Tetragonal Li2BaSiS4 from first principles

This crystal was built from Li2RaSiS4 (I-42m; itself a constructed crystal) by replacing Ra by Ba.

The geometry is from r2SCAN (our DFT code, 540 eV cutoff) under symmetry constraints. Single-point runs followed with the hybrid HSE06 (VASP). Values from PBEsol (our DFT code) and the machine-learned potential PET-MAD-S 1.6 follow a separate relaxation.

Computing times, on virtual CPUs of a shared AMD EPYC server
Method | k-points | One run
r2SCAN (our DFT code) | 5×5×5 | 37 s on 1 CPU
PBEsol (our DFT code) | 5×5×5 | 23 s on 1 CPU
r2SCAN+D4 (our DFT code) | 5×5×5 | 19 s on 1 CPU
TASK (VASP) | 5×5×5 | not given
HISS (our DFT code) | 3×3×3 | 64 s on 1 CPU
HSE06 (VASP) | 3×3×3 | not given
PET-MAD-S 1.6 | n/a | under 1 s on 1 CPU
One run is the wall time to compute the 8-atom cell from scratch, at fixed geometry with those k-points, plus any analysis of its bands, orbitals and charges, which differs between methods.

The formation energy's elemental references include the S8 molecule.

Band gap (eV): r2SCAN gives 3.12, HSE06 gives 3.73, PBEsol gives 2.51
Formation energy (eV/atom): r2SCAN gives −1.616, PBEsol gives −1.443, PET-MAD-S 1.6 gives −1.628
Volume per atom (Å³): r2SCAN gives 22.01, PBEsol gives 21.26, PET-MAD-S 1.6 gives 21.91
Mean static permittivity: r2SCAN gives 8.5, PBEsol gives 9.0
Bulk modulus (GPa): PBEsol gives 45, PET-MAD-S 1.6 gives 45
Harmonic-mean electron mass (m_e): r2SCAN gives 0.442, PBEsol gives 0.433
Harmonic-mean hole mass (m_e): r2SCAN gives 0.95, PBEsol gives 0.86
Long-wavelength refractive index: r2SCAN gives 2.07, PBEsol gives 2.20
Shear modulus (GPa): PBEsol gives 23, PET-MAD-S 1.6 gives 24

In r2SCAN the gap is direct; the valence edge is mainly S p.

At 0 K, r2SCAN finds no imaginary vibration at the zone centre.

The crystal is tetragonal, I-42m (No. 121), with a = 6.601 Å, c = 8.082 Å. Its sites are Li 4d (0, 1/2, 1/4); Si 2b (0, 0, 1/2); S 8i (0.186, 0.186, 0.347); Ba 2a (0, 0, 0). Ba has 8 S at 3.18 to 3.30 Å; Li has 4 S at 2.53 Å; Si has 4 S at 2.13 Å.